Relaxed point defects in Cd2ZnS3 (Imm2)

Each is one defect in a periodic cell, named by the atoms that it adds and removes. Nearby atoms may have rearranged, and its site needn't be the most stable one. Unless it was free, the lattice is the bulk crystal's, which may come from another functional.

As in place of one S atom (AsCd32S47Zn16, charge -1), relaxed in r2SCAN:
96
Lattice="8.0262 0 -11.4851 8.0262 0 11.4851 8.0262 -12.1181 0" pbc="T T T"
S 14.002 -7.983 -10.004
S 10.022 -4.149 -9.968
Cd 14.067 -10.108 -8.625
Cd 10.04 -1.98 -8.631
S 11.998 -6.059 -7.37
S 16.053 -10.251 -7.077
S 12.045 -10.203 -7.087
S 8.027 -1.943 -7.092
S 12.045 -1.914 -7.086
Cd 12.067 -8.02 -5.761
Cd 16.05 -7.999 -5.778
Cd 12.067 -4.097 -5.761
Zn 8.028 -0.026 -5.77
Cd 8.026 -4.094 -5.75
S 6.023 -0.018 -4.496
S 10.03 -0.019 -4.495
S 10.04 -7.965 -4.218
S 14.035 -7.991 -4.181
S 18.067 -7.993 -4.183
S 6.012 -4.152 -4.218
S 10.04 -4.153 -4.217
S 14.037 -4.123 -4.183
Cd 14.048 -10.16 -2.891
Cd 18.057 -10.16 -2.89
Cd 10.033 -10.132 -2.887
Zn 6.022 -6.057 -2.878
Zn 10.03 -6.06 -2.878
Zn 14.044 -6.056 -2.897
Cd 6.018 -1.985 -2.887
Cd 10.033 -1.986 -2.886
Cd 14.047 -1.956 -2.89
S 8.026 -6.058 -1.614
S 12.044 -6.058 -1.627
S 16.052 -6.058 -1.622
S 8.026 -10.204 -1.343
S 12.043 -10.232 -1.349
S 16.052 -10.226 -1.34
S 20.062 -10.232 -1.348
S 4.009 -1.885 -1.349
S 8.026 -1.913 -1.342
S 12.042 -1.885 -1.348
S 16.053 -1.891 -1.34
Cd 12.064 -8.049 -0.052
Cd 20.041 -8.049 -0.051
Cd 3.988 -4.068 -0.052
Cd 12.063 -4.068 -0.05
Zn 8.028 -12.108 -0.001
Cd 8.026 -8.029 0.01
Cd 16.052 -8.04 -0.035
Cd 8.027 -4.088 0.01
Cd 16.052 -4.077 -0.034
Zn 4.013 0.001 0.008
Zn 8.025 -0.009 -0.001
Zn 12.04 0.001 0.009
S 10.032 -12.114 1.267
S 22.073 -12.113 1.266
S 6.02 -0.003 1.267
S 10.031 -0.004 1.266
S 10.077 -7.984 1.481
S 14.056 -7.967 1.517
S 18.048 -7.967 1.519
S 5.975 -4.133 1.481
S 10.076 -4.133 1.482
S 14.056 -4.15 1.519
Cd 10.012 -10.109 2.86
Cd 14.039 -10.136 2.854
Cd 18.066 -10.137 2.855
Zn 6.006 -6.057 2.852
Zn 10.045 -6.059 2.852
Zn 14.057 -6.059 2.859
Zn 18.047 -6.058 2.859
Cd 6.04 -2.007 2.86
Cd 10.012 -2.008 2.86
Cd 14.039 -1.979 2.855
As 8.025 -6.059 4.095
S 12.079 -6.058 4.114
S 16.052 -6.058 4.122
S 12.034 -10.203 4.399
S 16.052 -10.174 4.393
S 8.026 -1.866 4.408
S 12.033 -1.914 4.398
Zn 16.05 -12.091 5.715
Cd 12.011 -8.019 5.723
Cd 16.051 -8.023 5.735
Cd 8.027 -4.118 5.707
Cd 12.011 -4.097 5.723
Zn 4.013 0.001 5.725
Zn 12.039 0.001 5.725
S 14.048 -12.097 6.99
S 18.055 -12.098 6.989
S 14.038 -7.964 7.268
S 10.042 -4.126 7.303
Cd 14.045 -10.13 8.599
Zn 10.033 -6.061 8.589
Cd 10.03 -1.957 8.594
S 12.034 -6.059 9.858

As in place of one S atom (AsCd32S47Zn16, atomic moments summing to 0.6 μB), relaxed in r2SCAN:
96
Lattice="8.0262 0 -11.4851 8.0262 0 11.4851 8.0262 -12.1181 0" pbc="T T T"
Zn 8.025 -0.001 -11.472
S 10.024 -4.148 -9.955
S 14.02 -7.956 -9.938
Cd 14.034 -10.137 -8.629
Zn 13.924 -6.059 -8.553
Cd 10.031 -1.984 -8.617
S 11.945 -6.061 -7.326
S 16.051 -10.317 -7.109
S 12.037 -10.208 -7.071
S 8.024 -1.951 -7.072
S 12.037 -1.912 -7.071
Cd 16.054 -8.158 -5.808
Cd 12.033 -8.043 -5.733
Cd 8.027 -4.101 -5.731
Cd 12.034 -4.077 -5.734
Zn 8.022 -0.056 -5.727
Zn 4.013 0 -5.739
Zn 12.039 0 -5.739
S 6.018 -0.012 -4.47
S 10.032 -0.013 -4.471
S 10.028 -7.968 -4.185
S 14.058 -7.981 -4.215
S 18.047 -7.981 -4.213
S 10.03 -4.152 -4.184
S 6.024 -4.15 -4.184
S 14.058 -4.139 -4.215
Cd 10.024 -10.138 -2.858
Cd 14.045 -10.143 -2.877
Cd 18.06 -10.145 -2.879
Zn 6.021 -6.057 -2.85
Zn 10.031 -6.061 -2.851
Zn 14.059 -6.06 -2.895
Cd 6.028 -1.98 -2.858
Cd 10.023 -1.98 -2.86
Cd 14.045 -1.974 -2.879
S 8.026 -6.059 -1.585
S 12.056 -6.059 -1.617
S 16.052 -6.059 -1.615
S 8.026 -10.197 -1.303
S 12.041 -10.209 -1.329
S 16.052 -10.217 -1.335
S 20.064 -10.212 -1.334
S 4.012 -1.907 -1.33
S 8.026 -1.921 -1.303
S 12.041 -1.908 -1.334
S 16.052 -1.901 -1.335
Cd 8.025 -8.024 0.032
Cd 12.05 -8.034 -0.015
Cd 16.051 -8.04 -0.021
Cd 20.053 -8.036 -0.019
Cd 4.001 -4.084 -0.016
Cd 8.026 -4.094 0.032
Cd 12.051 -4.083 -0.017
Cd 16.053 -4.078 -0.021
Zn 4.013 0 0.002
Zn 8.027 0.001 0.013
Zn 12.039 0 0
S 14.041 -12.111 1.266
S 18.065 -12.112 1.265
S 2.011 -0.007 1.266
S 14.04 -0.007 1.265
S 10.056 -7.956 1.549
S 14.055 -7.969 1.531
S 18.05 -7.969 1.529
S 5.995 -4.161 1.547
S 10.057 -4.163 1.549
S 14.054 -4.149 1.529
Cd 10.043 -10.137 2.858
Cd 14.048 -10.134 2.869
Cd 18.058 -10.134 2.866
Zn 10.155 -6.059 2.935
Zn 14.086 -6.058 2.858
Zn 18.019 -6.06 2.858
Cd 6.009 -1.981 2.857
Cd 10.045 -1.981 2.856
Cd 14.047 -1.984 2.867
As 8.024 -6.059 4.141
S 16.052 -6.059 4.14
S 12.134 -6.057 4.161
S 12.041 -10.206 4.415
S 16.054 -10.168 4.413
S 12.041 -1.911 4.414
S 8.027 -1.801 4.376
Cd 8.027 -3.96 5.677
Zn 16.057 -12.062 5.758
Cd 12.044 -8.042 5.752
Cd 16.051 -8.018 5.754
Cd 12.045 -4.075 5.753
S 14.046 -12.106 7.014
S 18.06 -12.106 7.015
S 14.049 -7.966 7.301
S 10.021 -4.136 7.271
Cd 14.055 -10.138 8.625
Zn 10.02 -6.058 8.59
Cd 10.034 -1.974 8.609
S 12.022 -6.059 9.867

P in place of one S atom (Cd16PS23Zn8, charge +1), relaxed in r2SCAN:
48
Lattice="8.0262 0 -5.7425 -8.0262 0 -5.7425 0 12.1181 0" pbc="T T T"
Cd -0.023 8.008 -11.445
S 2.033 4.072 -9.895
S -1.925 4.171 -9.946
S -2.046 7.888 -9.947
S 1.988 7.965 -9.919
Cd -2.338 2.003 -8.885
Cd -2.086 10.049 -8.694
Zn 2.01 6.02 -8.622
Cd 1.939 10.142 -8.607
Cd 2.074 1.932 -8.491
Zn -1.988 6.031 -8.535
S 4.028 6.102 -7.376
S 0.032 5.927 -7.322
S -3.985 6.1 -7.286
S 4.252 2.027 -7.156
S -0.116 10.024 -7.11
S -4.072 10.235 -7.111
S -3.958 1.921 -7.028
S 3.915 10.247 -7.029
P 0.669 1.579 -6.397
Zn -0.624 11.899 -5.971
Zn 4.055 0.136 -5.884
Cd -7.939 4.061 -5.768
Cd 4.082 4.15 -5.788
Cd -0.056 7.886 -5.752
Cd 4.005 8.052 -5.773
Zn 8.015 0.041 -5.744
Cd 0.155 3.966 -5.681
Cd -3.99 4.124 -5.696
Cd -4.018 8.072 -5.699
Zn -4.179 12.103 -5.732
S 1.895 0.519 -4.89
S 5.989 12.078 -4.489
S -6.103 0.011 -4.439
S -2.241 12.035 -4.406
S -1.926 4.205 -4.249
S -2.011 7.96 -4.175
S 1.983 7.987 -4.241
S 2.162 4.277 -4.145
Cd -1.85 2.021 -3.027
Cd 2.068 2.114 -2.863
Zn -1.975 6.051 -2.851
Zn 2.055 6.133 -2.813
Cd -2.123 10.066 -2.823
Cd 1.887 9.873 -2.682
S 0.033 6.068 -1.586
S 0.058 1.906 -1.366
S -0.108 10.216 -1.287

P in place of one S atom (Cd16PS23Zn8, charge +3), loosely relaxed in r2SCAN:
48
Lattice="8.0262 0 -5.7425 -8.0262 0 -5.7425 0 12.1181 0" pbc="T T T"
S 1.984 7.948 -10.032
S -1.925 4.037 -9.816
S 1.206 0.226 -9.452
Cd -2.342 9.941 -8.901
Cd 2.461 2.321 -8.845
Cd -2.126 1.792 -8.706
Zn -2.006 6.015 -8.599
Zn 2.062 6.135 -8.597
Cd 1.939 9.933 -8.623
P -0.075 0.347 -7.724
S -3.975 6.142 -7.359
S 0.031 6.205 -7.355
S 4.019 6.033 -7.339
S -0.305 10.357 -7.326
S 3.931 10.194 -7.195
S 4.064 1.979 -7.071
S -4.021 10.226 -7.006
S -3.959 1.965 -6.949
Zn -3.313 0.005 -6.067
Zn 3.887 12.098 -5.933
Cd 7.965 4.142 -5.775
Cd -3.945 4.225 -5.777
Cd 3.982 8.046 -5.827
Zn 7.742 0.052 -5.69
Cd 4.131 4.133 -5.672
Cd -3.97 8.05 -5.716
Cd 0.01 8.012 -5.581
Zn 0.313 0.139 -5.451
Cd 0.079 4.613 -5.453
S 5.74 12.002 -4.602
S -1.75 0.079 -4.427
S 2.193 0.026 -4.324
S -6.026 4.339 -4.312
S 5.995 7.798 -4.325
S -1.991 4.181 -4.189
S -2.009 8.029 -4.15
S 2.052 8.051 -4.172
S 2.104 4.146 -4.146
Cd 2.049 2.021 -2.754
Cd -1.885 2.067 -2.814
Zn -2.014 6.096 -2.83
Zn 2.056 6.104 -2.849
Cd -1.964 10.175 -2.826
Cd 1.961 10.156 -2.759
S 0.018 6.067 -1.654
S 0.055 1.921 -1.233
S -0.007 10.278 -1.229
Cd -0.023 8.029 -0.077

P in place of one S atom (Cd16PS23Zn8, charge +2, atomic moments summing to 0.6 μB), loosely relaxed in r2SCAN:
48
Lattice="8.0262 0 -5.7425 -8.0262 0 -5.7425 0 12.1181 0" pbc="T T T"
Zn -0.043 0.001 -11.437
S -2.008 4.128 -9.981
S -2.009 7.99 -9.982
Zn 2.069 6.059 -9.12
Zn -2.56 6.059 -8.991
Cd -2.031 1.945 -8.62
Cd 2 1.924 -8.632
Cd -2.033 10.173 -8.621
Cd 1.998 10.196 -8.632
S -4.04 6.06 -7.293
S -3.998 1.862 -7.068
S -0.007 1.85 -7.122
S 4.014 1.898 -7.12
S 4.012 10.222 -7.12
S -3.999 10.257 -7.068
S -0.008 10.267 -7.12
P 0.991 6.058 -6.878
S 3.109 6.06 -6.928
Zn 4.008 0 -5.762
Cd 0.146 3.902 -5.754
Cd -3.966 4.008 -5.822
Cd -3.968 8.112 -5.822
Cd 0.145 8.213 -5.754
Zn -3.992 0.001 -5.698
Zn -0.006 0 -5.726
Cd 3.899 3.863 -5.621
Cd 3.898 8.255 -5.621
S -6.028 0.001 -4.507
S -1.997 0.001 -4.471
S 2.008 0.001 -4.504
S 5.981 0 -4.481
S -6.015 4.054 -4.313
S -1.954 4.118 -4.285
S -1.955 8.001 -4.284
S -6.016 8.065 -4.312
S 1.991 4.073 -3.997
S 1.99 8.046 -3.997
Zn -1.442 6.06 -3.292
Cd -1.987 1.967 -2.893
Cd -1.988 10.153 -2.893
Cd 1.989 1.854 -2.791
Zn 2.005 6.06 -2.807
Cd 1.987 10.266 -2.792
S 0.009 6.06 -1.564
S -0.04 1.864 -1.318
S -0.041 10.256 -1.318
Cd -0.026 4.018 -0.088
Cd -0.026 8.102 -0.088

P in place of one S atom (Cd32PS47Zn16, charge -1), relaxed in r2SCAN:
96
Lattice="8.0262 0 -11.4851 8.0262 0 11.4851 8.0262 -12.1181 0" pbc="T T T"
S 14.012 -7.972 -9.987
S 10.024 -4.15 -9.964
Cd 14.067 -10.111 -8.629
Cd 10.04 -1.977 -8.632
S 12.02 -6.06 -7.373
S 12.045 -10.204 -7.088
S 16.052 -10.235 -7.076
S 8.026 -1.932 -7.092
S 12.045 -1.915 -7.088
Cd 12.069 -8.02 -5.762
Cd 16.054 -7.956 -5.821
Cd 8.026 -4.091 -5.756
Cd 12.07 -4.099 -5.762
Zn 8.026 -0.014 -5.768
S 6.02 -0.014 -4.495
S 10.031 -0.015 -4.494
S 10.04 -7.966 -4.221
S 14.051 -7.985 -4.2
S 18.054 -7.986 -4.199
S 6.011 -4.152 -4.222
S 10.04 -4.153 -4.221
S 14.052 -4.133 -4.199
Cd 10.034 -10.134 -2.889
Cd 14.05 -10.147 -2.896
Cd 18.054 -10.149 -2.896
Zn 10.03 -6.059 -2.882
Zn 14.047 -6.058 -2.9
Cd 6.016 -1.985 -2.89
Cd 10.035 -1.986 -2.888
Cd 14.051 -1.971 -2.896
S 8.024 -6.059 -1.618
S 12.044 -6.059 -1.628
S 16.052 -6.059 -1.62
S 12.044 -10.224 -1.35
S 8.025 -10.205 -1.346
S 16.052 -10.223 -1.341
S 20.059 -10.223 -1.349
S 4.007 -1.896 -1.349
S 8.025 -1.914 -1.346
S 12.045 -1.895 -1.349
S 16.052 -1.897 -1.34
Zn 8.026 -12.11 -0.006
Cd 8.022 -8.031 0.007
Cd 12.048 -8.043 -0.04
Cd 16.051 -8.039 -0.03
Cd 20.051 -8.042 -0.037
Cd 4.001 -4.076 -0.038
Cd 8.023 -4.087 0.007
Cd 12.051 -4.076 -0.039
Cd 16.051 -4.08 -0.029
Zn 4.013 -0.001 -0.003
Zn 8.025 -0.009 -0.005
Zn 12.039 0 -0.002
S 10.033 -12.112 1.261
S 22.071 -12.114 1.261
S 6.019 -0.007 1.262
S 10.032 -0.005 1.26
S 10.061 -7.97 1.495
S 14.05 -7.97 1.52
S 18.049 -7.969 1.521
S 14.052 -4.151 1.521
S 5.987 -4.147 1.497
S 10.062 -4.145 1.495
Cd 10.01 -10.109 2.854
Cd 14.038 -10.142 2.853
Cd 18.066 -10.141 2.853
Zn 6.075 -6.06 2.899
Zn 9.97 -6.056 2.894
Zn 14.043 -6.062 2.862
Zn 18.057 -6.058 2.863
Cd 6.042 -2.01 2.856
Cd 10.01 -2.007 2.855
Cd 14.038 -1.979 2.853
P 8.024 -6.059 4.105
S 12.053 -6.059 4.109
S 16.05 -6.06 4.118
S 12.031 -10.204 4.396
S 16.051 -10.187 4.393
S 8.026 -1.884 4.409
S 12.032 -1.915 4.396
Zn 16.051 -12.105 5.717
Cd 12.009 -8.019 5.72
Cd 16.052 -8.028 5.73
Cd 8.029 -4.163 5.664
Cd 12.01 -4.1 5.72
Zn 4.012 0 5.724
Zn 12.038 -0.001 5.723
S 14.047 -12.104 6.99
S 18.057 -12.105 6.991
S 14.037 -7.966 7.263
S 10.029 -4.134 7.286
Cd 14.042 -10.133 8.596
Zn 10.032 -6.06 8.586
Zn 14.047 -6.059 8.602
Cd 10.028 -1.971 8.589
S 12.034 -6.06 9.858

P in place of one S atom (Cd32PS47Zn16, atomic moments summing to 0.6 μB), relaxed in r2SCAN:
96
Lattice="8.0262 0 -11.4851 8.0262 0 11.4851 8.0262 -12.1181 0" pbc="T T T"
Zn 8.025 -0.001 -11.478
S 14.031 -7.951 -9.927
S 10.027 -4.153 -9.947
Cd 14.038 -10.138 -8.629
Cd 10.033 -1.981 -8.618
Zn 14 -6.06 -8.518
S 11.978 -6.06 -7.328
S 16.05 -10.289 -7.098
S 12.039 -10.208 -7.071
S 8.025 -1.936 -7.072
S 12.039 -1.91 -7.07
Cd 16.053 -8.091 -5.849
Cd 12.037 -8.042 -5.733
Cd 8.028 -4.092 -5.734
Cd 12.037 -4.077 -5.733
Zn 4.013 0 -5.738
Zn 8.018 -0.039 -5.727
Zn 12.039 0 -5.737
S 6.015 -0.007 -4.467
S 10.03 -0.007 -4.471
S 10.03 -7.969 -4.188
S 14.07 -7.974 -4.227
S 18.034 -7.973 -4.225
S 10.031 -4.151 -4.187
S 6.023 -4.149 -4.188
S 14.07 -4.146 -4.226
Cd 10.027 -10.139 -2.861
Cd 14.048 -10.132 -2.882
Cd 18.056 -10.134 -2.885
Zn 6.02 -6.058 -2.853
Zn 10.031 -6.061 -2.853
Zn 14.058 -6.06 -2.897
Cd 6.025 -1.979 -2.861
Cd 10.026 -1.978 -2.864
Cd 14.049 -1.985 -2.885
S 8.026 -6.059 -1.587
S 12.055 -6.059 -1.616
S 16.052 -6.059 -1.613
S 8.026 -10.198 -1.309
S 12.043 -10.202 -1.33
S 16.052 -10.212 -1.335
S 20.062 -10.205 -1.334
S 4.009 -1.915 -1.33
S 8.027 -1.92 -1.309
S 12.043 -1.915 -1.334
S 16.052 -1.906 -1.335
Cd 8.025 -8.028 0.029
Cd 12.041 -8.029 -0.003
Cd 16.05 -8.037 -0.015
Cd 20.063 -8.031 -0.007
Cd 4.01 -4.089 -0.004
Cd 8.025 -4.091 0.029
Cd 12.041 -4.088 -0.005
Cd 16.054 -4.082 -0.015
Zn 4.013 0 -0.004
Zn 8.026 0.001 0.007
Zn 12.039 -0.001 -0.007
S 14.041 -12.113 1.263
S 18.064 -12.115 1.261
S 2.011 -0.005 1.262
S 14.04 -0.004 1.261
S 14.05 -7.966 1.538
S 18.053 -7.971 1.535
S 14.051 -4.147 1.535
S 10.045 -7.95 1.561
S 6.006 -4.167 1.56
S 10.045 -4.168 1.559
Cd 10.039 -10.139 2.858
Cd 14.046 -10.137 2.868
Cd 18.06 -10.14 2.867
Zn 14.069 -6.053 2.871
Zn 18.035 -6.065 2.871
Cd 6.012 -1.98 2.858
Cd 10.04 -1.98 2.857
Cd 14.045 -1.978 2.867
Zn 10.078 -6.058 2.969
P 8.024 -6.059 4.136
S 16.052 -6.059 4.143
S 12.099 -6.058 4.158
S 12.039 -10.208 4.415
S 16.054 -10.182 4.413
S 12.039 -1.91 4.415
S 8.027 -1.829 4.387
Cd 8.028 -4.028 5.636
Zn 16.06 -12.079 5.758
Cd 12.04 -8.042 5.753
Cd 16.051 -8.026 5.751
Cd 12.041 -4.076 5.753
S 14.048 -12.112 7.014
S 18.063 -12.111 7.018
S 14.047 -7.968 7.299
S 10.008 -4.143 7.26
Cd 14.052 -10.141 8.621
Zn 10.02 -6.058 8.589
Cd 10.031 -1.986 8.603
S 12.023 -6.059 9.869
